Relaxed structures: R-3m KNdTe2(10-14) on F-43m NdPdBi(100)

2 cells of KNdTe2(10-14) on 4 of NdPdBi(100), with [20-2-1] along [01-1]; the film is strained by +4.6% and −0.9% in the plane and −0.4% along its normal. The learned potential PET-MAD placed the film on the substrate, for up to three pairs of terminations. DFT then relaxed up to 6 Å on each side of the interface, with the rest of the substrate held and the rest of the film rigid, and the same atoms of each slab alone.

The interface (28 Bi, 14 K, 42 Nd, 28 Pd and 28 Te atoms), relaxed in r2SCAN+rVV10:
140
Lattice="0 9.6118 0 -9.6118 0 0 0 0 60.48" pbc="T T F"
Pd -0.009 2.409 7.497
Pd -4.815 7.215 7.497
Nd -4.811 0.044 8.821
Bi -7.156 2.412 8.786
Bi -2.47 2.412 8.784
Nd -4.811 4.783 8.824
Nd -0.006 4.85 8.821
Bi -7.276 7.218 8.784
Bi -2.35 7.218 8.786
Nd -0.005 9.589 8.824
Pd -7.212 0.005 10.552
Pd -2.411 0.004 10.553
Pd -7.217 4.81 10.553
Pd -2.406 4.811 10.552
Nd -7.211 2.407 12.24
Nd -2.404 2.407 12.239
Nd -7.209 7.212 12.239
Nd -2.405 7.213 12.24
Bi -4.809 0.004 12.258
Bi -0.002 0 12.256
Bi -4.808 4.806 12.256
Bi -0.004 4.81 12.258
Pd -4.806 2.403 13.982
Pd 0 2.403 13.982
Pd -4.806 7.209 13.982
Pd 0 7.209 13.982
Nd -4.806 0 15.681
Nd 0 0 15.681
Bi -7.209 2.403 15.681
Bi -2.403 2.403 15.681
Nd -4.806 4.806 15.681
Nd 0 4.806 15.681
Bi -7.209 7.209 15.681
Bi -2.403 7.209 15.681
Pd -7.209 0 17.38
Pd -2.403 0 17.38
Pd -7.209 4.806 17.38
Pd -2.403 4.806 17.38
Bi -4.806 0 19.079
Bi 0 0 19.079
Nd -7.209 2.403 19.079
Nd -2.403 2.403 19.079
Bi -4.806 4.806 19.079
Bi 0 4.806 19.079
Nd -7.209 7.209 19.079
Nd -2.403 7.209 19.079
Pd -4.806 2.403 20.779
Pd 0 2.403 20.779
Pd -4.806 7.209 20.779
Pd 0 7.209 20.779
Nd -4.806 0 22.478
Nd 0 0 22.478
Bi -7.209 2.403 22.478
Bi -2.403 2.403 22.478
Nd -4.806 4.806 22.478
Nd 0 4.806 22.478
Bi -7.209 7.209 22.478
Bi -2.403 7.209 22.478
Pd -7.209 0 24.177
Pd -2.403 0 24.177
Pd -7.209 4.806 24.177
Pd -2.403 4.806 24.177
Nd -7.209 2.391 25.88
Nd -2.403 2.411 25.879
Bi -9.604 4.801 25.89
Bi -4.814 4.801 25.89
Nd -7.209 7.211 25.87
Nd -2.403 7.194 25.87
Bi -4.798 9.604 25.889
Bi -0.008 9.604 25.889
Pd -4.804 2.405 27.573
Pd -0.002 2.405 27.573
Pd -4.803 7.187 27.586
Pd -0.003 7.187 27.586
Bi -7.209 7.177 29.233
Bi -2.403 7.196 29.24
Nd -4.709 0.008 29.304
Nd -0.098 0.008 29.304
Bi -7.209 2.372 29.262
Bi -2.403 2.427 29.274
Nd -9.53 4.771 29.332
Nd -4.888 4.771 29.332
Pd -7.209 9.505 30.794
Pd -2.403 4.905 30.879
Nd -7.21 7.106 32.545
Te -9.526 9.369 32.517
Te -4.894 9.369 32.518
Nd -2.404 7.339 32.565
Te -4.714 4.973 32.651
Te -0.095 4.973 32.652
K -2.404 2.204 32.769
K -7.21 2.498 32.755
Te -7.212 7.117 35.746
Te -2.406 7.168 35.765
K -9.583 0.177 35.949
K -4.842 0.177 35.949
Nd -4.789 5.013 35.907
Nd -0.022 5.013 35.907
Te -2.406 2.841 36.081
Te -7.212 2.862 36.084
Te -4.809 5.034 39.092
Te -0.003 5.034 39.092
Nd -7.212 2.872 39.229
Nd -2.406 2.872 39.229
K -7.212 7.679 39.229
K -2.406 7.679 39.229
Te -4.809 0.711 39.366
Te -0.003 0.711 39.366
Te -7.212 2.875 42.411
Te -2.406 2.875 42.411
Nd -4.809 0.713 42.548
Nd -0.003 0.713 42.548
K -4.809 5.519 42.548
K -0.004 5.519 42.548
Te -7.212 8.163 42.685
Te -2.406 8.163 42.685
Te -4.809 0.715 45.73
Te -0.003 0.715 45.73
K -7.212 3.36 45.867
K -2.406 3.36 45.867
Nd -7.212 8.165 45.867
Nd -2.406 8.165 45.867
Te -4.809 6.004 46.004
Te -0.003 6.004 46.004
Te -7.217 8.139 49.115
Te -2.411 8.139 49.115
K -4.81 1.123 49.253
K -0.004 1.123 49.253
Te -7.212 3.741 49.278
Te -2.406 3.741 49.278
Nd -4.808 5.966 49.254
Nd -0.002 5.966 49.254
Nd -7.21 3.573 52.391
Nd -2.404 3.573 52.391
Te -4.81 5.804 52.461
Te -0.004 5.804 52.461
K -7.208 8.503 52.624
K -2.402 8.503 52.624
Te -4.805 1.53 52.775
Te 0.001 1.53 52.775

The strained slab of R-3m KNdTe2(10-14) alone (14 K, 14 Nd and 28 Te atoms), relaxed in r2SCAN+rVV10:
56
Lattice="0 9.6118 0 -9.6118 0 0 0 0 33.6" pbc="T T F"
K -7.221 2.308 6.721
K -2.416 2.307 6.722
Te -4.818 9.219 6.656
Te -0.012 9.22 6.657
Te -4.818 5.024 6.969
Te -0.012 5.024 6.969
Nd -7.221 7.216 7.093
Nd -2.415 7.216 7.093
K -4.818 0.116 10.124
K -0.011 0.116 10.124
Nd -4.817 4.853 10.137
Nd -0.011 4.853 10.137
Te -7.22 7.058 10.126
Te -2.414 7.058 10.126
Te -7.22 2.73 10.272
Te -2.414 2.73 10.272
Te -4.817 4.86 13.335
Te -0.011 4.86 13.335
Nd -7.22 2.698 13.472
Nd -2.414 2.698 13.472
K -7.22 7.505 13.472
K -2.414 7.505 13.472
Te -4.817 0.537 13.609
Te -0.011 0.537 13.609
Te -7.22 2.701 16.654
Te -2.414 2.701 16.654
Nd -4.817 0.539 16.791
Nd -0.011 0.539 16.791
K -4.817 5.346 16.791
K -0.011 5.346 16.791
Te -7.22 7.989 16.928
Te -2.414 7.989 16.928
Te -4.817 0.542 19.974
Te -0.011 0.542 19.974
K -7.22 3.186 20.11
K -2.414 3.186 20.11
Nd -7.22 7.992 20.11
Nd -2.414 7.992 20.11
Te -4.817 5.83 20.247
Te -0.011 5.83 20.247
Te -7.224 7.966 23.358
Te -2.419 7.966 23.358
K -4.817 0.949 23.496
K -0.011 0.949 23.496
Te -7.22 3.567 23.521
Te -2.414 3.567 23.521
Nd -4.816 5.792 23.497
Nd -0.01 5.792 23.497
Nd -7.217 3.399 26.634
Nd -2.412 3.399 26.634
Te -4.818 5.63 26.705
Te -0.012 5.63 26.705
K -7.216 8.329 26.867
K -2.41 8.329 26.867
Te -4.813 1.356 27.019
Te -0.007 1.356 27.019
